Relaxed structures: P63mc CdS(11-20) on R-3m CaCN2(11-20)

2 cells of CdS(11-20) on 3 of CaCN2(11-20), with [0001] along [2-201]; the film is strained by +1.6% and −4.6% in the plane and +1.7% along its normal. The learned potential PET-MAD placed the film on the substrate, for up to three pairs of terminations. DFT then relaxed up to 6 Å on each side of the interface, with the rest of the substrate held and the rest of the film rigid, and the same atoms of each slab alone.

The interface (30 C, 30 Ca, 36 Cd, 60 N and 36 S atoms), relaxed in r2SCAN+rVV10:
192
Lattice="2.8791 5.8386 0 -13.2576 5.8386 0 0 0 50.4" pbc="T T F"
N -11.587 5.188 7.3
N -6.208 5.188 7.3
N -0.829 5.188 7.3
C -10.551 5.844 7.273
C -5.172 5.844 7.273
C 0.207 5.844 7.273
N -9.513 6.498 7.28
N -4.134 6.498 7.28
N 1.245 6.499 7.28
Ca -6.617 2.926 7.421
Ca -1.239 2.926 7.421
Ca -9.117 8.764 7.421
Ca -13.247 5.842 8.985
Ca -7.868 5.842 8.985
Ca -2.489 5.842 8.985
N -5.05 2.423 9.114
N 0.329 2.423 9.114
C -3.934 2.923 9.116
N -2.818 3.424 9.103
N -7.55 8.261 9.114
C -11.812 8.762 9.116
C -6.434 8.762 9.116
N -10.696 9.262 9.103
N -5.317 9.262 9.103
N -11.698 5.362 10.912
N -6.319 5.362 10.912
N -0.94 5.362 10.912
C -10.567 5.84 10.903
C -5.188 5.84 10.903
C 0.191 5.84 10.903
N -9.436 6.319 10.901
N -4.057 6.319 10.901
N 1.322 6.319 10.901
Ca -6.625 2.921 10.957
Ca -1.246 2.921 10.957
Ca -9.125 8.759 10.957
Ca 0 0 12.767
N -5.07 2.435 12.767
N 0.309 2.435 12.767
C -3.939 2.919 12.767
C 1.439 2.919 12.767
N -2.808 3.404 12.767
Ca -7.879 5.839 12.767
Ca -2.5 5.839 12.767
N -7.57 8.274 12.767
C -6.439 8.758 12.767
N -10.687 9.242 12.767
N -5.308 9.242 12.767
Ca -6.629 2.919 14.6
Ca -1.25 2.919 14.6
N -11.699 5.354 14.6
N -6.32 5.354 14.6
N -0.941 5.354 14.6
C -10.568 5.839 14.6
C -5.189 5.839 14.6
C 0.19 5.839 14.6
N -9.437 6.323 14.6
N -4.058 6.323 14.6
N 1.32 6.323 14.6
Ca -9.129 8.758 14.6
Ca 0 0 16.434
N -5.07 2.435 16.434
N 0.309 2.435 16.434
C -3.939 2.919 16.434
C 1.439 2.919 16.434
N -2.808 3.404 16.434
Ca -7.879 5.839 16.434
Ca -2.5 5.839 16.434
N -7.57 8.274 16.434
C -6.439 8.758 16.434
N -10.687 9.242 16.434
N -5.308 9.242 16.434
Ca -6.629 2.919 18.267
Ca -1.25 2.919 18.267
N -11.699 5.354 18.267
N -6.32 5.354 18.267
N -0.941 5.354 18.267
C -10.568 5.839 18.267
C -5.189 5.839 18.267
C 0.19 5.839 18.267
N -9.437 6.323 18.267
N -4.058 6.323 18.267
N 1.32 6.323 18.267
Ca -9.129 8.758 18.267
N 0.315 2.435 20.004
N -5.001 2.461 20.037
C 1.432 2.939 20.009
N -10.709 9.284 20.031
Ca 0.005 0.019 20.119
C -3.875 2.947 20.135
Ca -7.868 5.826 20.072
Ca -2.432 5.867 20.097
N -7.624 8.27 20.105
C -6.49 8.739 20.109
N -5.35 9.207 20.109
N -2.746 3.431 20.22
N -6.235 5.292 21.876
N -0.699 5.508 21.928
C -10.584 5.661 21.925
C -5.112 5.784 21.934
N -9.456 6.149 21.921
Ca -9.334 8.642 21.938
Ca -3.729 8.719 21.895
Ca -1.002 3.099 21.975
N -11.722 5.206 21.954
C 0.408 6.042 22.039
N -3.99 6.282 21.988
N -1.365 0.725 22.136
N -11.912 8.457 22.997
N -4.771 2.535 23.32
N -7.493 8.016 23.295
C -6.431 8.556 23.504
C -3.747 3.116 23.592
Ca -7.817 5.664 23.601
Ca -2.253 6.042 23.685
C -11.502 9.363 23.717
Ca -12.788 6.341 23.819
N -5.335 9.085 23.798
N -2.675 3.683 23.903
N -11.044 10.264 24.418
S 0.018 2.364 26.04
S -0.814 6.501 26.032
Cd -2.418 2.87 26.063
S -6.633 6.099 26.108
Cd -5.74 8.534 26.081
S -7.627 10.258 26.058
Cd 0.977 4.716 26.264
Cd -8.962 6.135 26.923
S -3.326 4.267 28.027
Cd -5.791 4.723 28.084
Cd -2.25 6.585 28.074
S -4.15 8.335 28.056
Cd -8.811 9.767 28.227
Cd 0.628 1.687 28.34
S 2.331 5.285 28.329
S -10.061 7.553 28.555
S -6.597 5.839 30.245
Cd -5.484 8.13 30.231
Cd -2.709 3.252 30.275
S -0.988 6.837 30.271
S -0.201 2.928 30.367
Cd 0.931 5.188 30.396
Cd -9.092 6.149 30.432
S -7.418 9.767 30.353
Cd 0.697 1.802 32.423
S -3.414 4.401 32.422
Cd -5.932 4.721 32.423
S 2.426 5.386 32.422
Cd -2.284 6.667 32.422
S -10.042 7.32 32.422
S -4.203 8.305 32.422
Cd -8.912 9.586 32.422
S -0.099 2.941 34.531
Cd -2.618 3.261 34.532
Cd 1.031 5.207 34.531
S -6.728 5.86 34.531
Cd -9.246 6.181 34.532
S -0.888 6.845 34.531
Cd -5.598 8.126 34.531
S -7.517 9.765 34.531
Cd 0.697 1.802 36.642
S -3.414 4.401 36.641
Cd -5.932 4.721 36.642
S 2.426 5.386 36.641
Cd -2.284 6.667 36.64
S -10.042 7.32 36.641
S -4.203 8.305 36.641
Cd -8.912 9.586 36.64
Cd -2.592 3.228 38.704
Cd 0.997 5.192 38.694
Cd -9.221 6.147 38.704
Cd -5.632 8.111 38.694
S -0.089 2.9 38.782
S -6.717 5.819 38.782
S -0.922 6.834 38.769
S -7.551 9.753 38.769
S -3.388 4.382 40.811
S 2.373 5.372 40.812
S -10.017 7.302 40.811
S -4.256 8.291 40.812
Cd 0.724 1.769 40.938
Cd -5.904 4.688 40.938
Cd -2.293 6.685 40.93
Cd -8.922 9.604 40.93
Cd -2.36 2.824 42.474
Cd 0.524 5.081 42.467
Cd -8.989 5.743 42.474
Cd -6.104 8 42.467
S 0.001 2.779 43.11
S -6.627 5.698 43.11
S -1.033 6.862 43.084
S -7.661 9.782 43.084

The strained slab of P63mc CdS(11-20) alone (36 Cd and 36 S atoms), relaxed in r2SCAN+rVV10:
72
Lattice="2.8791 5.8386 0 -13.2576 5.8386 0 0 0 30.24" pbc="T T F"
S -0.008 2.768 6.542
S -6.636 5.688 6.543
S -1.043 6.853 6.567
S -7.673 9.772 6.568
Cd -2.369 2.813 7.177
Cd 0.514 5.071 7.184
Cd -8.999 5.732 7.178
Cd -6.115 7.991 7.185
Cd 0.716 1.758 8.713
Cd -5.913 4.679 8.714
Cd -2.301 6.676 8.722
Cd -8.931 9.594 8.721
S -3.397 4.374 8.841
S 2.364 5.363 8.84
S -10.026 7.292 8.841
S -4.265 8.282 8.842
S -0.097 2.889 10.872
Cd -2.6 3.218 10.947
S -6.726 5.809 10.872
Cd -9.23 6.137 10.947
S -0.929 6.824 10.883
S -7.559 9.744 10.883
Cd 0.989 5.181 10.957
Cd -5.641 8.101 10.958
Cd 0.688 1.791 13.012
S -3.423 4.39 13.011
Cd -5.941 4.71 13.012
S 2.417 5.375 13.011
Cd -2.293 6.655 13.011
S -10.052 7.309 13.011
S -4.212 8.294 13.011
Cd -8.921 9.575 13.011
S -0.108 2.93 15.12
Cd -2.627 3.251 15.121
Cd 1.022 5.196 15.12
S -6.737 5.849 15.12
Cd -9.255 6.17 15.121
S -0.898 6.834 15.12
Cd -5.607 8.115 15.12
S -7.526 9.754 15.12
Cd 0.688 1.791 17.23
S -3.423 4.39 17.229
Cd -5.941 4.71 17.23
S 2.417 5.375 17.229
Cd -2.293 6.655 17.229
S -10.052 7.309 17.229
S -4.212 8.294 17.229
Cd -8.921 9.575 17.229
Cd -2.601 3.217 19.293
Cd 0.988 5.181 19.282
Cd -9.23 6.136 19.293
Cd -5.641 8.1 19.282
S -0.098 2.889 19.37
S -6.726 5.809 19.37
S -0.931 6.823 19.358
S -7.56 9.742 19.358
S -3.397 4.371 21.4
S 2.363 5.361 21.4
S -10.026 7.291 21.4
S -4.265 8.28 21.4
Cd 0.715 1.758 21.527
Cd -5.913 4.677 21.527
Cd -2.303 6.674 21.519
Cd -8.931 9.593 21.519
Cd -2.369 2.813 23.062
Cd 0.515 5.07 23.056
Cd -8.998 5.732 23.062
Cd -6.113 7.989 23.056
S -0.008 2.768 23.698
S -6.636 5.687 23.698
S -1.042 6.851 23.673
S -7.67 9.771 23.673
